Relaxed structures from a DFT study of these cases, among others:
- the reaction Hf(C2H5)* + F* + C2H6(g) → Hf(C2H5)2* + HF(g) at the added Hf atom (originally bonded to 6 F) on HfF4(100) with one added HfF4 unit
- the reaction Hf(C2H5)2* + 2 F* → HfF2(C2H5)2(g) at the added Hf atom (originally bonded to 6 F) on HfF4(100) with one added HfF4 unit
- the reaction Hf* + 4 F* → HfF4(g) at the added Hf atom (originally bonded to 6 F) on HfF4(100) with one added HfF4 unit
- the reaction Hf* + 4 F* + 2 C2H6(g) → HfF2(C2H5)2(g) + 2 HF(g) at the added Hf atom (originally bonded to 6 F) on HfF4(100) with one added HfF4 unit
- the etch reaction HfF4(s) + 2 C2H6(g) → HfF2(C2H5)2(g) + 2 HF(g) of bulk HfF4 (C2/c)
- the reaction Hf(C2H5)* + F* + Zn(C2H5)2(g) → Hf(C2H5)2* + ZnF(C2H5)(g) at the added Hf atom (originally bonded to 6 F) on HfF4(100) with one added HfF4 unit
- the reaction Hf* + 4 F* + 2 Zn(C2H5)2(g) → HfF2(C2H5)2(g) + 2 ZnF(C2H5)(g) at the added Hf atom (originally bonded to 6 F) on HfF4(100) with one added HfF4 unit
- the added Hf atom (originally bonded to 6 F) carrying 1 C2H5 (the surface has 1 F fewer) on HfF4(100) with one added HfF4 unit

They can include metastable forms and reference structures, such as a clean host or a free molecule. Learned potentials proposed many of the starting structures, and made any amorphous part.

A slab (C4F130H10Hf33), relaxed in r2SCAN+rVV10 with the first 54 atoms held:
177
Lattice="12.5099 0 0 -3.1301 12.1119 0 0 0 35" pbc="T T F"
F 6.862 3.337 6
F -0.847 4.198 6.009
F -0.958 9.393 6
F 3.844 10.254 6.009
F 12.185 1.041 6.611
F 3.534 3.062 6.595
F 4.365 7.097 6.611
F 8.224 9.118 6.595
F 9.27 5.714 6.898
F 1.45 11.769 6.898
F 7.005 0.626 7.086
F -0.815 6.682 7.086
F 9.272 3.13 7.294
F 1.452 9.186 7.294
Hf 7.364 2.529 7.61
Hf 10.753 4.718 7.566
Hf -0.456 8.585 7.61
Hf 2.933 10.774 7.566
F 1.586 2.205 8.095
F 6.276 8.261 8.095
F 4.196 5.037 8.199
F 8.885 11.093 8.199
F 5.468 2.561 8.308
F 10.158 8.617 8.308
F 11.482 2.902 8.389
F 3.661 8.958 8.389
Hf -0.117 1.059 8.47
Hf 3.429 3.119 8.461
Hf 4.573 7.115 8.47
Hf 8.118 9.175 8.461
F 7.421 4.031 8.985
F -0.319 5.206 9.028
F -0.399 10.087 8.985
F 4.371 11.262 9.028
F 1.973 4.347 9.243
F 6.662 10.404 9.243
F 10.512 0.708 9.254
F 3.602 1.217 9.28
F 8.157 1.512 9.276
F 6.129 6.044 9.302
F 2.691 6.764 9.254
F 8.292 7.274 9.28
F 0.337 7.568 9.277
F -1.691 12.1 9.302
F 9.638 5.04 9.384
F 1.818 11.096 9.384
F 0.243 1.979 10.409
F 4.248 3.604 10.396
Hf 7.881 5.522 10.368
Hf 1.084 5.927 10.354
F 4.932 8.034 10.409
F 8.938 9.661 10.396
Hf 0.06 11.578 10.368
Hf 5.774 11.983 10.354
F 7.168 0.319 11.422
F 8.674 3.907 11.449
F 6.285 4.595 11.421
F 2.769 5.394 11.438
F -0.663 6.366 11.409
F 0.849 9.954 11.441
F 5.288 10.256 11.444
F -1.525 10.654 11.405
F 7.452 11.449 11.423
F 4.671 0.387 11.496
F 2.291 0.932 11.512
F 9.448 1.521 11.507
F 0.616 4.2 11.474
F 9.344 6.426 11.531
F 6.974 6.973 11.518
F 1.636 7.571 11.507
F -0.009 0.388 12.311
Hf 0.914 2.27 12.34
Hf 4.383 4.422 12.32
F 4.688 6.439 12.347
Hf 5.611 8.328 12.328
F 7.477 9.132 12.348
Hf 9.077 10.48 12.297
F 2.79 3.08 12.386
F 5.183 2.568 12.739
F 3.618 8.614 12.728
F 9.862 8.622 12.711
F 11.436 2.587 12.75
F 2.548 10.794 13.024
Hf 5.968 0.699 13.116
F 7.56 2.054 13.129
Hf 9.422 2.87 13.116
F 10.332 4.761 13.127
Hf 10.656 6.78 13.144
F -0.254 8.128 13.081
Hf 1.621 8.924 13.098
F 8.043 4.225 13.939
F 5.659 4.765 13.939
F -0.158 5.762 13.862
F 5.604 9.681 13.915
F -2.108 10.802 13.885
F 4.035 0.513 13.957
F 9.752 0.948 13.979
F 1.579 1.178 13.997
F 0.953 3.58 14.009
F 3.16 4.885 14.041
F 8.715 6.603 14.032
F 1.936 7.076 14.034
F 6.295 7.279 14.028
F 0.323 10.25 13.976
F 7.898 10.937 13.971
F 4.464 11.827 13.979
F -1.706 7.514 15.041
F 6.089 1.413 15.067
F 10.062 3.161 15.054
Hf 1.405 5.3 15.085
Hf 7.144 5.688 15.082
F 2.445 9.328 15.062
Hf 6.165 11.315 15.078
Hf -0.67 11.71 15.057
F 6.998 9.691 16.041
F 6.699 3.87 16.146
F -0.222 4.419 16.119
F 0.452 6.826 16.078
F -0.991 9.916 16.072
F 8.392 0.785 16.155
F 2.828 1.236 16.237
F 8.8 5.125 16.194
F 5.372 6.039 16.162
F 4.536 10.443 16.158
F 1.122 11.327 16.166
F -2.37 12.002 16.201
F 2.208 3.834 16.404
F 2.784 6.26 16.401
F 7.514 7.215 16.433
F 7.543 12.088 16.403
Hf 2.627 10.205 16.925
Hf 6.944 1.998 16.96
Hf 10.432 4.087 16.97
F 11.356 2.232 17.076
F 4.908 2.364 17.09
Hf -0.925 8.02 17.125
F 10.721 6.104 17.172
F 9.576 8.418 17.228
F 1.055 8.937 17.162
F 6.32 0.036 17.333
F 8.753 2.911 17.365
F 3.616 8.493 17.549
Hf 4.183 6.52 17.839
Hf 12.099 0.457 17.87
Hf 3.042 2.601 17.864
Hf 7.557 8.733 17.894
F 1.096 1.945 17.984
F 4.118 4.515 17.989
F 8.518 10.553 18.108
F 5.957 7.216 18.395
F 6.054 9.77 18.483
F -1.093 9.525 18.597
F 3.624 0.814 18.709
F -0.17 7.194 18.656
F 6.78 2.146 18.831
F 10.644 4.076 18.831
F 1.886 10.652 18.773
F -2.011 11.8 18.984
F 11.028 0.823 19.366
F 3.316 6.577 19.497
F 8.236 8.095 19.533
F 2.715 3.175 19.625
Hf -0.087 11.034 19.577
H 0.9 8.669 20.283
H 2.205 1.054 20.996
C 0.572 9.478 20.955
C 2.543 0.072 21.356
H -0.32 9.076 21.457
H 2.552 10.232 21.488
H -2.542 11.283 21.74
H 3.482 0.258 21.896
C 1.673 9.788 21.968
C -1.639 11.579 22.286
H 2.022 8.89 22.485
H 1.331 10.49 22.731
H -1.26 10.691 22.793
H 1.17 0.175 23.055

A slab (C4F130H10Hf33), relaxed in r2SCAN+rVV10 with the first 54 atoms held:
177
Lattice="12.5099 0 0 -3.1301 12.1119 0 0 0 35" pbc="T T F"
F 6.862 3.337 6
F -0.847 4.198 6.009
F -0.958 9.393 6
F 3.844 10.254 6.009
F 12.185 1.041 6.611
F 3.534 3.062 6.595
F 4.365 7.097 6.611
F 8.224 9.118 6.595
F 9.27 5.714 6.898
F 1.45 11.769 6.898
F 7.005 0.626 7.086
F -0.815 6.682 7.086
F 9.272 3.13 7.294
F 1.452 9.186 7.294
Hf 7.364 2.529 7.61
Hf 10.753 4.718 7.566
Hf -0.456 8.585 7.61
Hf 2.933 10.774 7.566
F 1.586 2.205 8.095
F 6.276 8.261 8.095
F 4.196 5.037 8.199
F 8.885 11.093 8.199
F 5.468 2.561 8.308
F 10.158 8.617 8.308
F 11.482 2.902 8.389
F 3.661 8.958 8.389
Hf -0.117 1.059 8.47
Hf 3.429 3.119 8.461
Hf 4.573 7.115 8.47
Hf 8.118 9.175 8.461
F 7.421 4.031 8.985
F -0.319 5.206 9.028
F -0.399 10.087 8.985
F 4.371 11.262 9.028
F 1.973 4.347 9.243
F 6.662 10.404 9.243
F 10.512 0.708 9.254
F 3.602 1.217 9.28
F 8.157 1.512 9.276
F 6.129 6.044 9.302
F 2.691 6.764 9.254
F 8.292 7.274 9.28
F 0.337 7.568 9.277
F -1.691 12.1 9.302
F 9.638 5.04 9.384
F 1.818 11.096 9.384
F 0.243 1.979 10.409
F 4.248 3.604 10.396
Hf 7.881 5.522 10.368
Hf 1.084 5.927 10.354
F 4.932 8.034 10.409
F 8.938 9.661 10.396
Hf 0.06 11.578 10.368
Hf 5.774 11.983 10.354
F 7.163 0.311 11.417
F 6.28 4.596 11.413
F 2.77 5.398 11.436
F -0.666 6.376 11.404
F 5.293 10.254 11.444
F -1.527 10.655 11.415
F 7.456 11.447 11.418
F 4.671 0.384 11.505
F 2.29 0.928 11.51
F 9.449 1.516 11.513
F 8.661 3.914 11.452
F 0.606 4.208 11.472
F 9.351 6.454 11.497
F 6.972 6.968 11.526
F 1.615 7.57 11.513
F 0.85 9.965 11.456
F -0.008 0.389 12.312
Hf 0.914 2.269 12.331
Hf 4.386 4.423 12.317
Hf 5.605 8.329 12.335
Hf 9.074 10.484 12.307
F 2.782 3.083 12.362
F 4.684 6.441 12.357
F 7.478 9.128 12.356
F 5.169 2.57 12.741
F 11.437 2.583 12.74
F 3.605 8.618 12.718
F 9.867 8.63 12.729
Hf 5.972 0.71 13.121
F 7.553 2.074 13.095
Hf 9.428 2.869 13.122
F 10.331 4.759 13.063
Hf 10.644 6.769 13.105
F -0.261 8.119 13.124
Hf 1.614 8.93 13.12
F 2.543 10.803 13.07
F 5.689 4.762 13.927
F -0.201 5.76 13.895
F 5.587 9.685 13.916
F -2.133 10.825 13.921
F 4.048 0.524 13.976
F 9.748 0.983 14.016
F 1.587 1.188 13.992
F 0.943 3.584 13.99
F 8.07 4.208 13.978
F 3.177 4.851 14.034
F 8.698 6.592 13.982
F 1.922 7.024 13.999
F 6.288 7.279 14.043
F 0.278 10.269 13.975
F 7.873 10.95 13.962
F 4.486 11.86 13.957
F 10.112 3.219 15.037
F -1.753 7.451 15.038
F 6.105 1.45 15.064
Hf 1.41 5.29 15.059
Hf 7.158 5.687 15.085
F 2.338 9.253 15.052
Hf 6.148 11.319 15.088
Hf -0.656 11.745 15.071
F 6.973 9.685 16.036
F -0.211 4.433 16.128
F 0.473 6.821 16.144
F -1.049 9.929 16.113
F 4.501 10.505 16.133
F 8.395 0.783 16.197
F 2.867 1.309 16.188
F 6.75 3.888 16.172
F 8.892 5.212 16.193
F 5.382 5.984 16.16
F 1.064 11.298 16.217
F -2.327 12.04 16.249
F 2.194 3.818 16.354
F 2.791 6.184 16.354
F 7.5 7.214 16.432
F 7.558 12.062 16.396
Hf 6.95 1.996 16.988
F 11.325 2.226 17.028
Hf 10.455 4.102 16.983
Hf -0.964 8.066 16.975
Hf 2.624 10.193 16.982
F 9.552 8.519 17.08
F 4.921 2.407 17.157
F 3.716 8.396 17.18
F 0.97 8.949 17.244
F 6.221 0.078 17.331
F 8.772 2.947 17.342
F 10.862 6.134 17.348
Hf 3.02 2.625 17.831
Hf 4.184 6.538 17.797
Hf 12.078 0.483 17.881
F 1.05 2.002 17.929
Hf 7.564 8.747 17.88
F 4.024 4.529 18.055
F 8.556 10.567 18.136
F 5.943 7.229 18.398
F 6.087 9.788 18.5
F 3.412 0.816 18.682
F 10.71 4.029 18.839
F -0.957 8.244 18.84
F 6.848 2.158 18.854
F 2.622 10.149 18.855
F -2.07 11.942 19.119
F 10.941 0.87 19.321
F 3.151 6.733 19.349
F 8.298 8.004 19.446
F 2.65 3.049 19.65
Hf 2.567 0.269 20.614
H -2.435 9.675 20.616
H 0.117 9.739 20.58
C -0.461 10.33 21.305
F 4.121 0.999 21.395
C -1.84 9.692 21.53
H 0.917 2.245 21.636
H 0.09 0.695 21.679
C 1.054 1.184 21.879
H -1.756 8.654 21.865
H 0.132 10.317 22.228
H -2.418 10.228 22.287
C 1.442 1.018 23.357
H 2.372 1.541 23.587
H -1.544 12.08 23.627
H 0.671 1.41 24.026

A slab (C4F130H10Hf33), relaxed in r2SCAN+rVV10 with the first 54 atoms held:
177
Lattice="12.5099 0 0 -3.1301 12.1119 0 0 0 35" pbc="T T F"
F 6.862 3.337 6
F -0.847 4.198 6.009
F -0.958 9.393 6
F 3.844 10.254 6.009
F 12.185 1.041 6.611
F 3.534 3.062 6.595
F 4.365 7.097 6.611
F 8.224 9.118 6.595
F 9.27 5.714 6.898
F 1.45 11.769 6.898
F 7.005 0.626 7.086
F -0.815 6.682 7.086
F 9.272 3.13 7.294
F 1.452 9.186 7.294
Hf 7.364 2.529 7.61
Hf 10.753 4.718 7.566
Hf -0.456 8.585 7.61
Hf 2.933 10.774 7.566
F 1.586 2.205 8.095
F 6.276 8.261 8.095
F 4.196 5.037 8.199
F 8.885 11.093 8.199
F 5.468 2.561 8.308
F 10.158 8.617 8.308
F 11.482 2.902 8.389
F 3.661 8.958 8.389
Hf -0.117 1.059 8.47
Hf 3.429 3.119 8.461
Hf 4.573 7.115 8.47
Hf 8.118 9.175 8.461
F 7.421 4.031 8.985
F -0.319 5.206 9.028
F -0.399 10.087 8.985
F 4.371 11.262 9.028
F 1.973 4.347 9.243
F 6.662 10.404 9.243
F 10.512 0.708 9.254
F 3.602 1.217 9.28
F 8.157 1.512 9.276
F 6.129 6.044 9.302
F 2.691 6.764 9.254
F 8.292 7.274 9.28
F 0.337 7.568 9.277
F -1.691 12.1 9.302
F 9.638 5.04 9.384
F 1.818 11.096 9.384
F 0.243 1.979 10.409
F 4.248 3.604 10.396
Hf 7.881 5.522 10.368
Hf 1.084 5.927 10.354
F 4.932 8.034 10.409
F 8.938 9.661 10.396
Hf 0.06 11.578 10.368
Hf 5.774 11.983 10.354
F 7.167 0.32 11.422
F 8.671 3.904 11.445
F 6.283 4.596 11.422
F 2.771 5.396 11.437
F -0.664 6.356 11.408
F 5.289 10.257 11.445
F -1.527 10.655 11.4
F 7.455 11.452 11.422
F 4.675 0.39 11.493
F 2.292 0.933 11.508
F 9.445 1.522 11.506
F 0.619 4.199 11.474
F 9.34 6.424 11.539
F 6.972 6.974 11.514
F 1.639 7.573 11.504
F 0.845 9.964 11.455
F -0.005 0.387 12.317
Hf 0.915 2.27 12.34
Hf 4.382 4.422 12.321
Hf 5.611 8.328 12.327
F 7.476 9.135 12.345
Hf 9.078 10.48 12.297
F 2.79 3.081 12.386
F 4.687 6.441 12.352
F 5.18 2.567 12.745
F 11.435 2.586 12.747
F 3.617 8.618 12.722
F 9.859 8.621 12.704
F 2.536 10.793 13.037
Hf 5.965 0.697 13.116
F 7.559 2.054 13.14
Hf 9.422 2.871 13.113
F 10.333 4.76 13.121
Hf 10.658 6.785 13.148
F -0.253 8.124 13.052
Hf 1.623 8.919 13.104
F 4.022 0.495 13.947
F 8.043 4.235 13.929
F 5.658 4.767 13.939
F -0.172 5.765 13.878
F 5.605 9.672 13.918
F -2.095 10.791 13.88
F 9.756 0.947 13.974
F 1.592 1.186 13.993
F 0.947 3.584 14.005
F 3.16 4.882 14.044
F 1.932 7.068 14.032
F 6.314 7.277 14.02
F 0.32 10.207 14.029
F 7.902 10.936 13.973
F 4.468 11.819 13.965
F 8.741 6.602 14.058
F -1.685 7.58 15.034
F 6.077 1.391 15.066
F 10.057 3.167 15.05
Hf 1.403 5.295 15.089
Hf 7.145 5.687 15.081
F 2.472 9.311 15.064
Hf 6.162 11.314 15.072
Hf -0.674 11.709 15.063
F 7.003 9.694 16.038
F 8.379 0.789 16.132
F 6.684 3.856 16.133
F -0.218 4.413 16.13
F 0.45 6.822 16.075
F -2.423 12.051 16.13
F 8.772 5.106 16.214
F 5.38 6.051 16.153
F -1.01 9.977 16.155
F 4.541 10.437 16.161
F 1.149 11.326 16.151
F 2.819 1.205 16.269
F 2.209 3.816 16.39
F 2.778 6.247 16.412
F 7.536 7.226 16.423
F 7.514 12.098 16.412
Hf 2.633 10.198 16.926
Hf 6.938 1.992 16.958
Hf 10.425 4.092 16.968
F 11.35 2.241 17.08
F 4.899 2.33 17.081
F 10.702 6.115 17.112
Hf -0.912 8.022 17.134
F 1.059 8.922 17.139
F 6.338 0.026 17.35
F 9.601 8.443 17.277
F 8.752 2.899 17.366
F 3.606 8.477 17.575
Hf 12.1 0.459 17.845
Hf 4.197 6.509 17.836
Hf 3.042 2.607 17.865
F 4.143 4.497 17.936
Hf 7.554 8.732 17.893
F 1.097 1.951 17.998
F 8.484 10.564 18.113
F 5.973 7.203 18.379
F 6.035 9.749 18.478
F -0.18 7.121 18.634
F 3.634 0.833 18.749
F -0.976 9.476 18.683
F 6.767 2.161 18.828
F 10.63 4.112 18.829
F 1.862 10.656 18.757
F -1.974 11.745 18.841
F 11.106 0.84 19.392
F 3.405 6.481 19.529
F 8.217 8.083 19.534
F 2.721 3.223 19.611
Hf -0.081 11.079 19.61
H 1.448 8.138 19.934
H 2.663 9.152 20.719
H 1.942 1.121 20.847
C 1.683 8.683 20.848
C 0.615 9.725 21.19
C 2.327 0.188 21.28
H -0.327 9.21 21.449
H -2.714 11.252 21.493
H 1.792 7.932 21.636
H 3.175 0.478 21.914
H 0.894 10.272 22.096
C -1.9 11.636 22.117
H -1.512 10.799 22.699
H 0.772 0.226 22.82

A slab (C4F130H10Hf33), relaxed in r2SCAN+rVV10 with the first 54 atoms held:
177
Lattice="12.5099 0 0 -3.1301 12.1119 0 0 0 35" pbc="T T F"
F 6.862 3.337 6
F -0.847 4.198 6.009
F -0.958 9.393 6
F 3.844 10.254 6.009
F 12.185 1.041 6.611
F 3.534 3.062 6.595
F 4.365 7.097 6.611
F 8.224 9.118 6.595
F 9.27 5.714 6.898
F 1.45 11.769 6.898
F 7.005 0.626 7.086
F -0.815 6.682 7.086
F 9.272 3.13 7.294
F 1.452 9.186 7.294
Hf 7.364 2.529 7.61
Hf 10.753 4.718 7.566
Hf -0.456 8.585 7.61
Hf 2.933 10.774 7.566
F 1.586 2.205 8.095
F 6.276 8.261 8.095
F 4.196 5.037 8.199
F 8.885 11.093 8.199
F 5.468 2.561 8.308
F 10.158 8.617 8.308
F 11.482 2.902 8.389
F 3.661 8.958 8.389
Hf -0.117 1.059 8.47
Hf 3.429 3.119 8.461
Hf 4.573 7.115 8.47
Hf 8.118 9.175 8.461
F 7.421 4.031 8.985
F -0.319 5.206 9.028
F -0.399 10.087 8.985
F 4.371 11.262 9.028
F 1.973 4.347 9.243
F 6.662 10.404 9.243
F 10.512 0.708 9.254
F 3.602 1.217 9.28
F 8.157 1.512 9.276
F 6.129 6.044 9.302
F 2.691 6.764 9.254
F 8.292 7.274 9.28
F 0.337 7.568 9.277
F -1.691 12.1 9.302
F 9.638 5.04 9.384
F 1.818 11.096 9.384
F 0.243 1.979 10.409
F 4.248 3.604 10.396
Hf 7.881 5.522 10.368
Hf 1.084 5.927 10.354
F 4.932 8.034 10.409
F 8.938 9.661 10.396
Hf 0.06 11.578 10.368
Hf 5.774 11.983 10.354
F 7.164 0.307 11.42
F 6.279 4.598 11.413
F 2.771 5.4 11.435
F -0.668 6.369 11.403
F 5.293 10.255 11.443
F -1.531 10.657 11.407
F 7.457 11.451 11.421
F 4.669 0.386 11.505
F 2.29 0.932 11.505
F 9.45 1.52 11.51
F 8.662 3.92 11.464
F 0.607 4.208 11.472
F 9.354 6.449 11.498
F 6.974 6.971 11.521
F 1.616 7.568 11.516
F 0.843 9.967 11.464
F -0.008 0.391 12.321
Hf 0.914 2.271 12.331
Hf 4.385 4.424 12.318
Hf 5.606 8.33 12.334
Hf 9.074 10.484 12.307
F 2.782 3.087 12.365
F 4.686 6.442 12.359
F 7.475 9.134 12.353
F 5.169 2.569 12.736
F 11.437 2.584 12.743
F 3.605 8.617 12.716
F 9.861 8.626 12.725
Hf 5.972 0.709 13.12
F 7.557 2.066 13.09
Hf 9.429 2.864 13.13
F 10.328 4.756 13.086
Hf 10.647 6.768 13.102
F -0.263 8.121 13.106
Hf 1.616 8.928 13.122
F 2.537 10.802 13.06
F 5.689 4.76 13.926
F -0.198 5.763 13.897
F 5.586 9.688 13.916
F -2.111 10.816 13.899
F 4.05 0.515 13.982
F 9.746 0.963 14.003
F 1.609 1.197 13.981
F 0.942 3.585 13.995
F 8.066 4.19 13.998
F 3.172 4.858 14.039
F 8.703 6.585 13.983
F 1.914 7.032 14.016
F 6.303 7.283 14.03
F 0.289 10.245 14.014
F 7.883 10.943 13.976
F 4.467 11.852 13.98
F -1.746 7.472 15.029
F 6.101 1.48 15.051
F 10.11 3.189 15.052
Hf 1.405 5.289 15.071
Hf 7.158 5.689 15.083
F 2.377 9.261 15.051
Hf 6.147 11.316 15.096
Hf -0.663 11.748 15.07
F 6.974 9.679 16.036
F -0.225 4.422 16.131
F 5.369 6.039 16.119
F -1.078 9.967 16.146
F -2.397 12.074 16.149
F 8.386 0.803 16.176
F 2.834 1.271 16.234
F 6.727 3.919 16.2
F 8.904 5.208 16.187
F 0.456 6.803 16.156
F 4.518 10.492 16.16
F 1.065 11.3 16.219
F 2.187 3.813 16.372
F 2.782 6.194 16.367
F 7.503 7.201 16.433
F 7.526 12.065 16.432
Hf 6.937 2.007 16.977
Hf 10.45 4.097 16.999
Hf -0.982 8.078 16.971
F 9.53 8.517 17.042
Hf 2.617 10.196 16.975
F 11.321 2.219 17.086
F 4.906 2.366 17.141
F 0.96 8.938 17.199
F 6.237 0.079 17.304
F 3.682 8.412 17.277
F 8.757 2.954 17.35
F 10.86 6.147 17.371
Hf 4.195 6.525 17.796
Hf 12.116 0.45 17.865
Hf 3.018 2.638 17.864
Hf 7.56 8.732 17.881
F 1.062 1.975 17.977
F 4.123 4.517 17.974
F 8.535 10.55 18.137
F 5.957 7.208 18.397
F 6.076 9.761 18.51
F 3.453 0.875 18.773
F 6.828 2.143 18.849
F -1.017 8.386 18.819
F 2.458 10.254 18.849
F 10.674 4.045 18.859
F -1.914 11.773 18.872
F 11.116 0.818 19.41
F 3.195 6.636 19.377
F 8.318 7.991 19.435
F 2.613 3.287 19.588
Hf -0.344 11.697 20.403
H 0.627 1.894 20.794
F 0.23 9.979 20.876
H 5.168 0.585 20.952
H 4.042 1.873 21.328
C 4.227 0.804 21.489
H -2.813 11.498 21.492
C 1.177 0.006 21.788
C 0.802 1.493 21.798
H 1.594 2.098 22.242
H -0.117 1.68 22.361
H -1.663 11.78 22.79
C 4.393 0.497 22.98
H 1.413 11.541 23.16
H 5.25 1.02 23.414
H 3.51 0.8 23.546
